Relaxed surfaces of Nb2Sc3Bi3 (P63/mcm)

Miller indices refer to the conventional cell with roughly a = 8.5 Å, c = 5.7 Å. A slab's termination, or an adsorbate's site, needn't be the most stable one. Unless it was free, the lattice is the bulk crystal's, which may come from another functional.

A (10-10) slab (12 Bi, 8 Nb and 12 Sc atoms), relaxed in r2SCAN+rVV10 with the first 16 atoms held:
32
Lattice="5.746 0 0 0 8.5121 0 0 0 29.6435" pbc="T T F"
Bi 1.437 2.642 12.025
Bi 4.31 5.871 12.025
Nb 0 0 12.364
Nb 2.873 0 12.364
Sc 4.31 3.133 12.877
Sc 1.437 5.379 12.877
Bi 4.31 1.027 14.822
Sc 1.437 2.011 14.822
Sc 4.31 6.502 14.822
Bi 1.437 7.485 14.822
Sc 4.31 3.133 16.766
Sc 1.437 5.379 16.766
Nb 0 0 17.279
Nb 2.873 0 17.279
Bi 1.437 2.642 17.618
Bi 4.31 5.871 17.618
Bi 4.31 4.923 7.436
Sc 1.437 5.27 7.702
Sc 1.437 1.45 9.384
Sc 4.31 7.241 9.416
Bi 4.31 1.65 9.919
Nb 0.08 4.265 10.019
Nb 2.793 4.265 10.019
Bi 1.437 7.037 10.076
Bi 4.31 1.475 19.568
Nb 2.953 4.247 19.625
Nb 5.666 4.247 19.625
Bi 1.437 6.862 19.724
Sc 1.437 1.271 20.227
Sc 4.31 7.063 20.259
Sc 4.31 3.243 21.941
Bi 1.437 3.589 22.208

A (10-10) slab (12 Bi, 8 Nb and 12 Sc atoms), relaxed in r2SCAN+rVV10 with the first 12 atoms held:
32
Lattice="5.746 0 0 0 8.5121 0 0 0 27.6988" pbc="T T F"
Sc 4.31 3.133 10.932
Sc 1.437 5.379 10.932
Bi 4.31 1.027 12.877
Sc 1.437 2.011 12.877
Sc 4.31 6.502 12.877
Bi 1.437 7.485 12.877
Sc 4.31 3.133 14.822
Sc 1.437 5.379 14.822
Nb 0 0 15.334
Nb 2.873 0 15.334
Bi 1.437 2.642 15.673
Bi 4.31 5.871 15.673
Sc 1.437 1.172 7.695
Bi 4.31 1.756 7.663
Bi 1.437 6.756 7.663
Sc 4.31 7.34 7.695
Nb 0 4.256 8.248
Nb 2.873 4.256 8.248
Bi 1.437 2.614 10.159
Bi 4.31 5.899 10.159
Nb 0 0 10.343
Nb 2.873 0 10.343
Bi 4.31 1.597 17.511
Bi 1.437 6.915 17.511
Nb 0 4.256 17.83
Nb 2.873 4.256 17.83
Sc 1.437 1.199 18.201
Sc 4.31 7.313 18.201
Sc 4.31 2.822 20.12
Sc 1.437 5.69 20.12
Bi 1.437 2.792 20.579
Bi 4.31 5.72 20.579

A (0001) slab (12 Bi, 8 Nb and 12 Sc atoms), relaxed in r2SCAN+rVV10:
32
Lattice="8.5121 0 0 -4.2561 7.3717 0 0 0 26.3921" pbc="T T F"
Nb 4.256 2.457 7.836
Bi 1.485 2.883 8.51
Bi -2.501 4.644 8.51
Bi 1.017 7.216 8.51
Sc 2.363 0.113 9.066
Sc 7.232 1.99 9.066
Sc 3.173 5.269 9.066
Nb 4.256 2.457 10.335
Nb 0 4.914 10.358
Sc 1.133 2.031 11.594
Sc -3.064 5.375 11.594
Sc 1.931 7.338 11.594
Bi 3.196 0.032 11.847
Bi 6.887 2.752 11.847
Bi 2.686 4.588 11.847
Nb 0 4.914 13.11
Nb 4.256 2.457 13.282
Bi 1.57 2.783 14.545
Bi -2.631 4.62 14.545
Bi 1.06 7.34 14.545
Sc 2.325 0.034 14.798
Sc 7.32 1.997 14.798
Sc 3.123 5.341 14.798
Nb 4.256 2.457 16.034
Nb 0 4.914 16.057
Sc 1.083 2.103 17.326
Sc -2.976 5.382 17.326
Sc 1.893 7.258 17.326
Bi 3.24 0.156 17.883
Bi 6.758 2.728 17.883
Bi 2.771 4.488 17.883
Nb 0 4.914 18.556

A (11-20) slab (18 Bi, 12 Nb and 18 Sc atoms), relaxed in r2SCAN+rVV10 with the first 18 atoms held:
48
Lattice="5.746 0 0 0 14.7435 0 0 0 27.4332" pbc="T T F"
Sc 4.31 0 11.471
Sc 1.437 7.372 11.706
Bi 4.31 2.796 12.102
Bi 4.31 11.947 12.102
Sc 1.437 1.945 12.594
Sc 1.437 12.799 12.594
Bi 4.31 7.372 12.689
Nb 0 4.914 13.717
Nb 2.873 4.914 13.717
Nb 0 9.829 13.717
Nb 2.873 9.829 13.717
Bi 1.437 7.372 14.744
Sc 4.31 1.945 14.839
Sc 4.31 12.799 14.839
Bi 1.437 2.796 15.331
Bi 1.437 11.947 15.331
Sc 4.31 7.372 15.727
Sc 1.437 0 15.962
Bi 4.31 4.182 7.637
Bi 4.31 10.561 7.637
Sc 1.437 0 7.745
Sc 1.437 4.505 8.087
Sc 1.437 10.239 8.087
Bi 4.31 0 8.196
Nb 0.071 2.358 9.53
Nb 2.802 2.358 9.53
Nb 0.071 12.385 9.53
Nb 2.802 12.385 9.53
Sc 4.31 5.316 10.492
Sc 4.31 9.428 10.492
Bi 1.437 0 10.614
Bi 1.437 4.605 11.004
Bi 1.437 10.138 11.004
Bi 4.31 4.605 16.43
Bi 4.31 10.138 16.43
Bi 4.31 0 16.82
Sc 1.437 5.316 16.941
Sc 1.437 9.428 16.941
Nb 2.944 2.358 17.903
Nb 5.675 2.358 17.903
Nb 2.944 12.385 17.903
Nb 5.675 12.385 17.903
Bi 1.437 0 19.237
Sc 4.31 4.505 19.347
Sc 4.31 10.239 19.347
Sc 4.31 0 19.688
Bi 1.437 4.182 19.796
Bi 1.437 10.561 19.796

A (11-22) slab (30 Bi, 20 Nb and 30 Sc atoms), relaxed in r2SCAN+rVV10:
80
Lattice="10.27 0 0 0 14.7435 0 0 0 25.6568" pbc="T T F"
Bi 6.717 0 7.3
Bi 6.173 4.532 7.552
Bi 6.173 10.211 7.552
Sc 1.709 2.039 7.731
Sc 1.709 12.704 7.731
Bi 0.181 4.52 7.988
Bi 0.181 10.223 7.988
Nb 8.333 2.43 8.234
Nb 8.333 12.314 8.234
Bi 10.028 0 8.316
Nb 3.303 4.648 8.26
Sc 5.844 7.372 8.268
Nb 3.303 10.095 8.26
Sc 0.428 7.372 8.475
Sc 4.918 1.951 8.619
Sc 4.918 12.792 8.619
Bi 3.175 7.372 9.507
Sc 8.236 5.357 9.77
Sc 8.236 9.387 9.77
Sc 7.56 0 10.256
Bi 2.703 2.792 10.316
Bi 2.703 11.952 10.316
Nb 9.943 2.432 10.371
Nb 4.826 4.942 10.403
Nb 4.826 9.802 10.403
Nb 9.943 12.312 10.371
Sc 2.156 0 10.488
Bi 6.918 2.798 10.726
Bi 6.918 11.946 10.726
Sc 1.431 5.457 10.954
Sc 1.431 9.287 10.954
Bi 6.549 7.372 11.108
Bi 9.937 0 12.136
Sc 4.712 1.911 12.333
Sc 4.712 12.832 12.333
Bi 9.417 4.578 12.498
Bi 9.417 10.166 12.498
Sc 3.902 7.372 12.665
Nb 1.295 2.478 12.828
Nb 6.43 4.891 12.828
Nb 6.43 9.852 12.828
Nb 1.295 12.266 12.828
Sc 8.958 7.372 12.991
Bi 3.442 4.578 13.158
Bi 3.442 10.166 13.158
Sc 8.147 1.911 13.323
Sc 8.147 12.832 13.323
Bi 2.922 0 13.52
Bi 6.311 7.372 14.549
Sc 1.158 5.457 14.703
Sc 1.158 9.287 14.703
Bi 5.941 2.798 14.931
Bi 5.941 11.946 14.931
Sc 0.433 0 15.169
Nb 2.917 2.432 15.285
Bi 10.157 2.792 15.341
Nb 8.033 4.942 15.254
Nb 8.033 9.802 15.254
Bi 10.157 11.952 15.341
Nb 2.917 12.312 15.285
Sc 5.299 0 15.4
Sc 4.623 5.357 15.886
Sc 4.623 9.387 15.886
Bi 9.685 7.372 16.15
Sc 7.941 1.951 17.038
Sc 7.941 12.792 17.038
Sc 2.162 7.372 17.182
Bi 2.832 0 17.341
Nb 4.526 2.43 17.422
Nb 9.556 4.648 17.397
Sc 7.016 7.372 17.389
Nb 9.556 10.095 17.397
Nb 4.526 12.314 17.422
Bi 2.408 4.52 17.669
Bi 2.408 10.223 17.669
Sc 0.88 2.039 17.925
Sc 0.88 12.704 17.925
Bi 6.687 4.532 18.105
Bi 6.687 10.211 18.105
Bi 6.143 0 18.357
